Relaxed structures: InGaS3

In InGaS3, one In atom in 6 was replaced by Cd, Sn or Pb. All runs used one cell of 30 atoms, in which the atoms and the lattice relaxed.

InGaS3 (P61), relaxed in r2SCAN+rVV10:
{"group": "P6_1", "cell": {"a": 6.708, "c": 17.927}, "sites": [["Ga", "6a", 0.0124, 0.3284, 0.6393], ["In", "6a", 0.0067, 0.3346, 0.0001], ["S", "6a", 0.0111, 0.7148, 0.0111], ["S", "6a", 0.0274, 0.6554, 0.3516], ["S", "6a", 0.0471, 0.3695, 0.1501]]}

Cd substituting for In in InGaS3 (P61), 1 in 6, spin-polarized, relaxed in r2SCAN:
30
Lattice="6.8009 0.0095 -0.0162 -3.3922 5.8593 0.0098 -0.0435 0.0052 18.034" pbc="T T T"
S -2.424 4.191 0.232
S 0.909 5.654 0.338
Ga 4.365 3.928 2.477
S -1.045 2.113 2.657
In 1.085 5.816 2.936
S -1.446 5.854 3.233
S 2.312 3.662 3.362
Ga -1.194 5.781 5.527
S 4.436 0.256 5.648
In 2.262 3.956 6.013
S 0.987 1.745 6.22
S -2.045 3.876 6.376
Ga 1.173 1.881 8.523
S 2.022 3.977 8.695
In -2.295 3.931 9.04
S -1.007 1.734 9.23
S 2.405 0.194 9.367
Ga -1.028 1.954 11.537
S 4.372 3.738 11.704
In -1.15 5.862 12.047
S 1.402 5.863 12.22
S 1.044 2.184 12.389
Ga 4.601 0.089 14.518
S -1.029 5.626 14.712
In 1.155 1.932 15.078
S 5.442 2.019 15.332
S 2.414 4.151 15.255
Ga 2.167 4.006 17.57
S 1.362 1.901 17.704
Cd 5.619 1.946 17.973

Cd substituting for In in InGaS3 (P61), 1 in 6, spin-polarized, relaxed in PBEsol:
30
Lattice="6.7129 0.0115 -0.0137 -3.3465 5.7874 0.0153 -0.0368 0.0258 17.9252" pbc="T T T"
S -2.357 4.178 0.231
S 0.862 5.601 0.326
Ga 4.326 3.892 2.479
S -0.972 2.095 2.626
In 1.077 5.77 2.919
S 1.901 0.055 3.203
S 2.26 3.594 3.334
Ga -1.176 5.732 5.509
S 4.406 0.309 5.605
In 2.231 3.92 5.972
S 0.925 1.742 6.188
S -1.997 3.8 6.332
Ga 1.155 1.872 8.487
S 1.972 3.982 8.644
In 4.446 3.901 8.971
S 5.691 1.692 9.168
S 2.421 0.195 9.305
Ga -1.018 1.935 11.485
S 4.27 3.703 11.641
In -1.13 5.793 11.979
S 1.412 5.754 12.161
S 1.062 2.202 12.312
Ga 4.547 0.094 14.45
S -1.034 5.524 14.633
In 1.149 1.918 14.988
S 5.358 2.047 15.244
S 2.442 4.104 15.174
Ga 2.151 3.971 17.483
S 1.364 1.854 17.604
Cd 5.551 1.953 17.865

Cd substituting for In in InGaS3 (P61), 1 in 6, spin-polarized, relaxed in r2SCAN+rVV10:
30
Lattice="6.7271 0.0114 -0.0126 -3.3537 5.7995 0.0145 -0.0338 0.0253 17.8925" pbc="T T T"
S -2.358 4.196 0.225
S 0.885 5.61 0.319
Ga 4.334 3.919 2.469
S -0.989 2.12 2.657
In 1.074 5.794 2.912
S 1.907 0.061 3.192
S 2.271 3.625 3.321
Ga -1.19 5.754 5.494
S 4.393 0.31 5.618
In 2.221 3.937 5.967
S 0.924 1.751 6.168
S -2.019 3.827 6.311
Ga 1.143 1.868 8.466
S 1.967 3.969 8.651
In 4.443 3.898 8.958
S 5.698 1.694 9.142
S 2.402 0.189 9.278
Ga -1.019 1.922 11.457
S 4.294 3.69 11.64
In -1.128 5.787 11.959
S 1.413 5.759 12.127
S 1.059 2.18 12.28
Ga 4.572 0.084 14.415
S -1.01 5.536 14.627
In 1.17 1.913 14.968
S 2.453 4.108 15.135
S 5.39 2.033 15.198
Ga 2.176 3.985 17.443
S 1.392 1.878 17.596
Cd -1.145 1.955 17.845

Sn substituting for In in InGaS3 (P61), 1 in 6, spin-polarized, relaxed in r2SCAN:
30
Lattice="6.802 -0.011 -0.0096 -3.4105 5.8897 0.0077 -0.0256 0.009 18.095" pbc="T T T"
Sn -1.117 1.958 0.017
S -2.438 4.28 0.239
S 0.902 5.626 0.373
Ga 4.383 3.947 2.516
S -1.033 2.166 2.743
In 1.11 5.88 3.03
S 1.978 0.012 3.243
S 2.318 3.704 3.38
Ga -1.213 5.798 5.555
S 4.437 0.22 5.71
In 2.246 3.946 6.05
S 0.984 1.731 6.244
S -2.063 3.888 6.395
Ga 1.166 1.864 8.55
S 2.012 3.96 8.731
In 4.498 3.922 9.052
S 5.785 1.721 9.242
S 2.399 0.176 9.391
Ga -1.032 1.952 11.558
S 4.373 3.719 11.734
In -1.168 5.873 12.063
S 1.384 5.865 12.244
S 1.049 2.172 12.397
Ga 4.594 0.094 14.539
S -1.055 5.673 14.745
In 1.139 1.949 15.065
S 5.44 2.017 15.348
S 2.381 4.171 15.291
Ga 2.187 4.022 17.601
S 1.445 1.894 17.749

Sn substituting for In in InGaS3 (P61), 1 in 6, spin-polarized, relaxed in PBEsol (doubtful):
30
Lattice="6.7154 0.0002 -0.0034 -3.3575 5.8066 0.0046 -0.009 0.0091 17.9833" pbc="T T T"
Sn -1.087 1.921 0.015
S -2.355 4.25 0.227
S 0.841 5.554 0.352
Ga 4.355 3.908 2.513
S -0.952 2.135 2.727
In 4.467 0.004 2.993
S 1.936 0.066 3.221
S 2.278 3.62 3.342
Ga -1.184 5.729 5.527
S 4.41 0.271 5.668
In 2.228 3.901 6.005
S 0.927 1.722 6.208
S -2.004 3.794 6.342
Ga 1.155 1.849 8.51
S 1.972 3.959 8.675
In 4.448 3.879 8.996
S 5.692 1.667 9.197
S 2.424 0.172 9.326
Ga -1.018 1.924 11.504
S 4.276 3.683 11.667
In -1.134 5.79 11.985
S 1.406 5.745 12.177
S 1.069 2.185 12.321
Ga 4.544 0.092 14.471
S -1.047 5.549 14.657
In 1.138 1.921 14.979
S 2.421 4.108 15.201
S 5.358 2.042 15.26
Ga 2.196 3.967 17.505
S 1.481 1.827 17.654

Sn substituting for In in InGaS3 (P61), 1 in 6, spin-polarized, relaxed in r2SCAN+rVV10:
30
Lattice="6.7303 -0.0098 -0.0071 -3.3736 5.832 0.0072 -0.0189 0.0112 17.953" pbc="T T T"
Sn -1.087 1.954 0.014
S -2.376 4.281 0.229
S 0.874 5.582 0.352
Ga 4.348 3.931 2.503
S -0.981 2.168 2.737
In 4.473 0.016 2.995
S 1.94 0.067 3.212
S 2.275 3.659 3.336
Ga -1.211 5.759 5.517
S 4.394 0.261 5.685
In 2.204 3.916 6
S 0.921 1.725 6.191
S -2.038 3.828 6.327
Ga 1.135 1.843 8.49
S 1.957 3.942 8.683
In 4.436 3.871 8.981
S 5.69 1.662 9.168
S 2.396 0.162 9.301
Ga -1.025 1.914 11.475
S 4.295 3.664 11.665
In -1.147 5.793 11.968
S 1.395 5.757 12.146
S 1.063 2.162 12.283
Ga 4.564 0.079 14.436
S -1.04 5.578 14.652
In 1.152 1.925 14.946
S 5.386 2.023 15.214
S 2.419 4.122 15.166
Ga 2.192 3.99 17.469
S 1.471 1.861 17.631

Pb substituting for In in InGaS3 (P61), 1 in 6, relaxed in r2SCAN:
30
Lattice="6.8129 -0.0024 -0.0339 -3.4085 5.8806 0.012 -0.0909 -0.0153 18.1816" pbc="T T T"
Pb -1.09 1.94 0.016
S -2.47 4.327 0.293
S 0.833 5.554 0.376
Ga 4.341 3.935 2.541
S -1.097 2.154 2.858
In 1.059 5.867 3.049
S 1.93 0.005 3.279
S 2.272 3.698 3.399
Ga -1.252 5.774 5.595
S 4.393 0.204 5.744
In 2.209 3.929 6.076
S 0.946 1.718 6.281
S -2.109 3.867 6.436
Ga 1.141 1.851 8.584
S 1.992 3.944 8.763
In 4.478 3.908 9.069
S -1.041 1.714 9.293
S 2.375 0.16 9.42
Ga -1.051 1.936 11.6
S 4.366 3.712 11.754
In -1.178 5.856 12.094
S 1.378 5.846 12.266
S 1.035 2.165 12.426
Ga 4.589 0.101 14.554
S -1.058 5.667 14.774
In 1.127 1.946 15.097
S 5.435 2.038 15.324
S 2.351 4.174 15.362
Ga 2.129 4.001 17.674
S 1.501 1.845 17.786

Pb substituting for In in InGaS3 (P61), 1 in 6, relaxed in PBEsol:
30
Lattice="6.7261 0 -0.0299 -3.3631 5.8081 0.0124 -0.0795 -0.0078 18.0728" pbc="T T T"
Pb -1.08 1.922 0.008
S -2.409 4.317 0.292
S 0.777 5.494 0.369
Ga 4.3 3.897 2.539
S -1.023 2.133 2.832
In 4.416 -0.002 3.016
S 1.887 0.058 3.26
S 2.223 3.619 3.37
Ga -1.23 5.715 5.573
S 4.367 0.251 5.703
In 2.184 3.886 6.035
S 0.887 1.707 6.247
S -2.056 3.78 6.387
Ga 1.126 1.835 8.547
S 1.947 3.942 8.71
In 4.424 3.862 9.016
S 5.674 1.653 9.213
S 2.397 0.155 9.355
Ga -1.036 1.91 11.547
S 4.27 3.671 11.689
In -1.153 5.782 12.021
S 1.391 5.729 12.2
S 1.058 2.178 12.346
Ga 4.538 0.099 14.483
S -1.06 5.56 14.692
In 1.122 1.926 15.009
S 5.353 2.064 15.221
S 2.38 4.122 15.28
Ga 2.115 3.955 17.585
S 1.507 1.789 17.69

Pb substituting for In in InGaS3 (P61), 1 in 6, relaxed in r2SCAN+rVV10:
30
Lattice="6.7389 -0.0034 -0.0304 -3.3723 5.8249 0.0134 -0.0811 -0.0056 18.0395" pbc="T T T"
Pb -1.066 1.941 0.011
S -2.41 4.335 0.283
S 0.809 5.512 0.357
Ga 4.305 3.924 2.527
S -1.042 2.162 2.848
In 4.423 0.015 3.011
S 1.894 0.063 3.247
S 2.23 3.656 3.357
Ga -1.248 5.74 5.559
S 4.352 0.248 5.718
In 2.168 3.902 6.027
S 0.884 1.714 6.228
S -2.082 3.811 6.369
Ga 1.111 1.832 8.526
S 1.936 3.929 8.716
In 4.415 3.86 9.001
S 5.675 1.654 9.188
S 2.373 0.149 9.331
Ga -1.042 1.901 11.518
S 4.287 3.658 11.688
In -1.159 5.78 12.002
S 1.387 5.741 12.173
S 1.051 2.157 12.314
Ga 4.557 0.088 14.453
S -1.046 5.577 14.687
In 1.14 1.926 14.98
S 5.38 2.046 15.19
S 2.389 4.13 15.238
Ga 2.134 3.975 17.542
S 1.523 1.819 17.675
